Relaxed structures from a DFT study of one Sr atom on free-standing pristine monolayer 1T-SnS2

They can include metastable forms and reference structures, such as a clean host or a free molecule. Learned potentials proposed many of the starting structures, and made any amorphous part.

A slab (32 S, 16 Sn and 1 Sr atoms), relaxed in r2SCAN+rVV10:
49
Lattice="14.6204 0 0 -7.3102 12.6617 0 0 0 17" pbc="T T F"
S 8.2 2.695 6.049
S 0.907 2.683 6.123
S 4.662 2.694 6.051
S 11.958 2.683 6.121
S 2.766 5.832 6.12
S 6.432 5.759 6.051
S 10.097 5.832 6.12
S 4.563 9.016 6.123
S 8.301 9.017 6.125
S -4.536 12.108 6.125
S -0.879 12.144 6.12
S 2.779 12.107 6.121
S -0.879 5.779 6.161
S -2.747 9.015 6.163
S 0.989 9.014 6.162
S 6.433 12.156 6.197
Sn 2.854 1.65 7.508
Sn 10.01 1.65 7.503
Sn 6.432 7.847 7.508
Sn 6.432 1.606 7.553
Sn -0.878 1.654 7.567
Sn -2.717 4.783 7.61
Sn 0.96 4.783 7.611
Sn 4.605 4.77 7.554
Sn 8.259 4.771 7.553
Sn -4.528 7.92 7.613
Sn -0.878 7.936 7.639
Sn 2.771 7.92 7.612
Sn -6.319 11.077 7.57
Sn -2.69 11.104 7.613
Sn 0.933 11.105 7.611
Sn 4.562 11.077 7.567
S 4.647 0.551 9.048
S 8.218 0.552 9.045
S 6.432 3.715 9.015
S 2.798 3.752 9.047
S 10.065 3.751 9.045
S 4.584 6.843 9.048
S 8.28 6.844 9.048
S 0.931 0.541 9.099
S 11.931 0.541 9.096
S -0.879 3.694 9.085
S -2.753 6.853 9.104
S 0.996 6.854 9.105
S -4.552 10.057 9.088
S -0.878 10.101 9.105
S 2.796 10.058 9.086
S 6.432 10.067 9.099
Sr 6.429 12.159 10.951

A slab (32 S, 16 Sn and 1 Sr atoms), relaxed in r2SCAN+rVV10:
49
Lattice="14.6204 0 0 -7.3102 12.6617 0 0 0 17" pbc="T T F"
S 0.906 2.628 6.319
S 4.572 2.628 6.304
S 8.217 2.643 6.297
S 11.861 2.628 6.305
S -0.903 5.819 6.277
S 2.715 5.818 6.276
S 6.407 5.806 6.304
S 10.026 5.806 6.305
S 8.217 8.839 6.276
S -2.761 8.98 6.32
S 0.905 8.952 6.277
S 4.573 8.98 6.319
S -4.46 12.206 6.276
S -0.928 12.154 6.305
S 2.741 12.156 6.305
S 6.272 12.206 6.276
Sn 8.216 11.083 7.504
Sn -2.746 4.755 7.748
Sn 0.906 4.761 7.749
Sn 4.559 4.754 7.747
Sn -0.914 7.914 7.75
Sn 2.726 7.914 7.749
Sn 0.906 11.08 7.748
Sn 2.757 1.618 7.783
Sn 6.403 1.596 7.775
Sn 10.03 1.596 7.776
Sn 13.676 1.618 7.783
Sn 8.217 4.736 7.776
Sn 6.374 7.883 7.783
Sn 10.059 7.883 7.784
Sn -2.712 11.088 7.784
Sn 4.524 11.088 7.783
S 8.216 0.549 9.239
S -0.936 3.724 9.222
S 2.749 3.724 9.221
S 6.403 3.689 9.238
S 10.029 3.689 9.239
S -2.734 6.837 9.222
S 4.546 6.836 9.221
S 0.906 6.863 9.222
S -0.892 10.028 9.222
S 2.703 10.029 9.222
S 4.559 0.531 9.255
S 11.874 0.531 9.255
S 8.217 6.865 9.255
S 0.906 0.887 9.39
S 6.077 9.848 9.393
S -4.271 9.852 9.391
Sr 8.212 11.083 10.725

A slab (32 S, 16 Sn and 1 Sr atoms), relaxed in r2SCAN+rVV10:
49
Lattice="14.6204 0 0 -7.3102 12.6617 0 0 0 17" pbc="T T F"
Sn -6.398 11.082 6.229
S 8.222 2.639 7.524
S -0.903 5.811 7.486
S 2.727 5.811 7.487
S 0.912 8.956 7.485
S 0.912 2.627 7.573
S 4.535 2.612 7.566
S 11.909 2.611 7.566
S 6.401 5.844 7.564
S 10.042 5.844 7.563
S -2.753 8.976 7.568
S 4.577 8.976 7.569
S -0.955 12.122 7.564
S 2.778 12.122 7.565
S 8.222 8.935 7.694
S -4.541 12.153 7.697
S 6.365 12.153 7.697
Sn 6.396 1.585 9.004
Sn 10.048 1.585 9.004
Sn 8.222 4.748 9.002
Sn -2.74 4.751 8.959
Sn 0.912 4.774 8.975
Sn 4.563 4.751 8.96
Sn -0.894 7.902 8.972
Sn 2.718 7.902 8.973
Sn 0.912 11.076 8.958
Sn -0.884 1.66 9.135
Sn 2.707 1.66 9.136
Sn -4.489 7.905 9.13
Sn 6.312 7.904 9.131
Sn -2.694 11.014 9.132
Sn 4.517 11.014 9.133
Sr 8.222 11.079 9.876
S 0.911 6.86 10.443
S 4.564 0.526 10.496
S 8.222 0.53 10.451
S 11.88 0.527 10.496
S 6.396 3.694 10.451
S 10.048 3.694 10.45
S -0.951 3.8 10.473
S 2.774 3.8 10.474
S -2.67 6.777 10.47
S 4.493 6.777 10.471
S 8.222 6.864 10.493
S -0.807 10.003 10.47
S 2.631 10.003 10.471
S 0.911 1.042 10.771
S -4.125 9.767 10.767
S 5.948 9.767 10.768

A slab (32 S, 16 Sn and 1 Sr atoms), relaxed in r2SCAN+rVV10:
49
Lattice="14.6204 0 0 -7.3102 12.6617 0 0 0 17" pbc="T T F"
Sr 2.938 1.585 6.061
Sn 13.618 1.518 6.693
S 11.638 2.765 7.64
S 6.375 11.844 7.711
S 1.064 2.688 7.784
S -0.88 5.847 7.865
S 10.057 5.817 7.933
S -2.737 8.996 7.897
S 0.914 8.974 7.921
S -4.551 12.14 7.889
S 2.696 12.11 7.864
S -0.937 12.152 7.923
S 8.203 2.623 7.964
S 4.582 2.658 8.009
S 2.727 5.78 8.019
S 6.371 5.807 7.986
S 4.549 8.955 7.99
S 8.222 8.993 7.976
Sn 10.142 1.537 9.376
Sn -2.662 4.712 9.357
Sn 8.256 4.746 9.407
Sn -4.563 7.914 9.391
Sn -0.92 7.921 9.365
Sn 2.732 7.949 9.445
Sn 6.394 7.937 9.446
Sn -2.705 11.052 9.402
Sn 0.936 11.079 9.385
Sn 8.147 11.129 9.448
Sn 4.543 11.161 9.413
Sn 6.458 1.558 9.459
Sn 0.837 4.802 9.477
Sn 4.565 4.812 9.508
Sn 2.641 1.542 9.609
S -0.91 3.706 10.733
S 0.894 0.466 10.848
S 11.859 0.521 10.759
S 10.094 3.677 10.804
S -2.735 6.872 10.811
S -4.557 10.048 10.811
S -0.9 10.029 10.846
S 4.589 0.516 10.859
S 8.241 0.506 10.86
S 2.718 3.698 10.899
S 6.392 3.689 10.881
S 0.905 6.917 10.882
S 4.564 6.887 10.939
S 8.227 6.854 10.874
S 2.724 10.037 10.87
S 6.367 10.04 10.882

A slab (32 S, 16 Sn and 1 Sr atoms), relaxed in r2SCAN+rVV10:
49
Lattice="14.6204 0 0 -7.3102 12.6617 0 0 0 17" pbc="T T F"
Sr 2.798 1.718 6.063
Sn 8.08 10.998 6.693
S 8.174 8.661 7.644
S 6.098 12.23 7.712
S -4.495 12.202 7.784
S 0.885 2.617 7.892
S 2.706 5.741 7.921
S -0.928 5.759 7.894
S 10.026 5.767 7.932
S -2.727 8.942 7.868
S 0.878 8.932 7.919
S 4.487 8.909 7.861
S 4.552 2.604 8.009
S 8.173 2.579 7.984
S 11.859 2.589 7.974
S 6.333 5.758 7.963
S -0.984 12.098 8.02
S 2.679 12.09 7.986
Sn 10.03 1.534 9.442
Sn 8.198 4.743 9.405
Sn 11.842 4.718 9.388
Sn 0.87 4.758 9.4
Sn -0.949 7.87 9.364
Sn 2.713 7.899 9.382
Sn -4.6 7.965 9.361
Sn 6.364 7.982 9.375
Sn 0.9 11.019 9.442
Sn 4.589 10.982 9.408
Sn 6.408 1.513 9.507
Sn 13.67 1.46 9.455
Sn 4.537 4.779 9.457
Sn -2.772 10.949 9.483
Sn 2.612 1.479 9.61
S -4.598 9.989 10.735
S -0.929 3.66 10.812
S -2.765 6.822 10.81
S 0.886 6.833 10.844
S 8.192 6.867 10.805
S 6.34 9.976 10.76
S 0.809 0.507 10.854
S 4.521 0.471 10.901
S 8.206 0.475 10.937
S 11.835 0.458 10.881
S 2.701 3.682 10.858
S 6.351 3.657 10.88
S 10.009 3.663 10.871
S 4.519 6.85 10.857
S -0.905 9.951 10.884
S 2.706 9.969 10.866

A slab (32 S, 16 Sn and 1 Sr atoms), relaxed in r2SCAN+rVV10:
49
Lattice="14.6204 0 0 -7.3102 12.6617 0 0 0 17" pbc="T T F"
Sr -6.265 10.97 6.062
Sn -0.872 1.756 6.694
S 11.676 2.843 7.643
S 1.188 2.856 7.712
S 6.46 12.044 7.782
S 8.246 2.686 7.934
S -0.883 5.912 7.858
S -2.737 9.039 7.918
S 0.942 9.027 7.918
S 2.752 12.144 7.869
S -4.531 12.178 7.891
S -0.903 12.177 7.896
S 4.578 2.688 7.976
S 2.776 5.887 7.986
S 6.412 5.885 7.985
S 10.084 5.889 7.961
S 8.243 9.009 8.009
S 4.613 9.056 8.021
Sn 6.43 1.637 9.391
Sn 10.152 1.591 9.363
Sn -2.625 4.75 9.373
Sn 0.861 4.787 9.408
Sn 4.579 4.8 9.444
Sn 8.273 4.782 9.406
Sn -0.871 7.953 9.379
Sn 2.737 7.963 9.443
Sn -2.67 11.12 9.399
Sn 0.934 11.139 9.365
Sn 2.695 1.684 9.455
Sn -4.485 7.934 9.455
Sn 6.372 7.946 9.507
Sn 4.513 11.178 9.484
Sn -6.381 11.25 9.607
S 11.906 0.58 10.734
S 4.589 0.565 10.813
S 8.246 0.574 10.813
S 10.118 3.725 10.805
S -0.887 3.776 10.759
S -0.881 10.067 10.843
S 0.991 0.635 10.853
S 2.743 3.773 10.882
S 6.432 3.753 10.873
S -2.682 6.913 10.854
S 0.924 6.925 10.865
S 4.573 6.909 10.938
S 8.257 6.925 10.88
S -4.518 10.072 10.857
S 2.715 10.061 10.885
S 6.413 10.102 10.9

A slab (32 S, 16 Sn and 1 Sr atoms), relaxed in r2SCAN+rVV10:
49
Lattice="14.6204 0 0 -7.3102 12.6617 0 0 0 17" pbc="T T F"
Sn -6.398 11.08 5.713
S 0.912 2.629 6.926
S 8.222 2.639 6.949
S -0.911 5.807 6.906
S 2.735 5.807 6.906
S 8.222 8.774 6.873
S -2.752 8.975 6.925
S 0.912 8.964 6.905
S 4.576 8.975 6.925
S -4.402 12.233 6.874
S 6.225 12.233 6.873
S 4.577 2.639 6.957
S 11.866 2.639 6.957
S 6.4 5.794 6.956
S 10.044 5.795 6.956
S -0.91 12.145 6.956
S 2.734 12.145 6.956
Sn -0.903 1.591 8.412
Sn 2.727 1.591 8.413
Sn 6.402 1.588 8.419
Sn 10.042 1.588 8.42
Sn 4.565 4.75 8.388
Sn 8.222 4.741 8.419
Sn -2.742 4.75 8.388
Sn 0.912 4.758 8.373
Sn -4.559 7.923 8.411
Sn -0.909 7.911 8.373
Sn 2.732 7.911 8.372
Sn 6.381 7.921 8.412
Sn -2.744 11.066 8.411
Sn 0.912 11.078 8.387
Sn 4.568 11.065 8.411
S -0.929 3.725 9.843
S 2.752 3.724 9.843
S -2.724 6.833 9.842
S 4.547 6.833 9.843
S 0.912 6.86 9.842
S -0.883 10.021 9.842
S 2.707 10.021 9.842
S 4.55 0.518 9.874
S 8.222 0.531 9.882
S 11.895 0.518 9.874
S 6.397 3.692 9.882
S 10.047 3.693 9.882
S 8.222 6.879 9.873
S 0.912 0.827 9.966
S -4.312 9.875 9.965
S 6.136 9.875 9.965
Sr 8.222 11.08 11.287

A slab (32 S and 16 Sn atoms), relaxed in r2SCAN+rVV10:
48
Lattice="14.6204 0 0 -7.3102 12.6617 0 0 0 17" pbc="T T F"
Sn -6.398 11.082 6.361
S 8.222 8.751 7.496
S -4.382 12.245 7.499
S 6.205 12.245 7.499
S -2.723 8.959 7.648
S 4.547 8.959 7.649
S 8.222 2.639 7.688
S 0.912 2.661 7.652
S 4.569 2.662 7.693
S 11.875 2.661 7.693
S -0.91 5.807 7.71
S 2.733 5.807 7.71
S 6.375 5.79 7.691
S 10.068 5.79 7.69
S 0.912 8.964 7.709
S -0.895 12.127 7.691
S 2.718 12.126 7.692
Sn -0.889 1.559 9.103
Sn 2.712 1.559 9.103
Sn 6.391 1.582 9.148
Sn 10.053 1.582 9.149
Sn 8.222 4.753 9.147
Sn -4.579 7.951 9.097
Sn 6.402 7.95 9.099
Sn -2.779 11.069 9.1
Sn 4.602 11.069 9.1
Sn 4.572 4.746 9.165
Sn 11.871 4.746 9.164
Sn 0.912 4.751 9.172
Sn -0.915 7.914 9.169
Sn 2.738 7.914 9.17
Sn 0.912 11.087 9.163
S 0.911 0.541 10.565
S 4.543 0.514 10.566
S 8.222 0.536 10.623
S 11.901 0.514 10.566
S -0.905 3.669 10.617
S 2.728 3.669 10.618
S 6.402 3.691 10.623
S 10.042 3.691 10.623
S -2.76 6.883 10.614
S 0.911 6.86 10.639
S 4.583 6.883 10.615
S 8.222 6.889 10.562
S -4.559 10.017 10.562
S -0.944 10.028 10.615
S 2.767 10.028 10.615
S 6.383 10.018 10.562
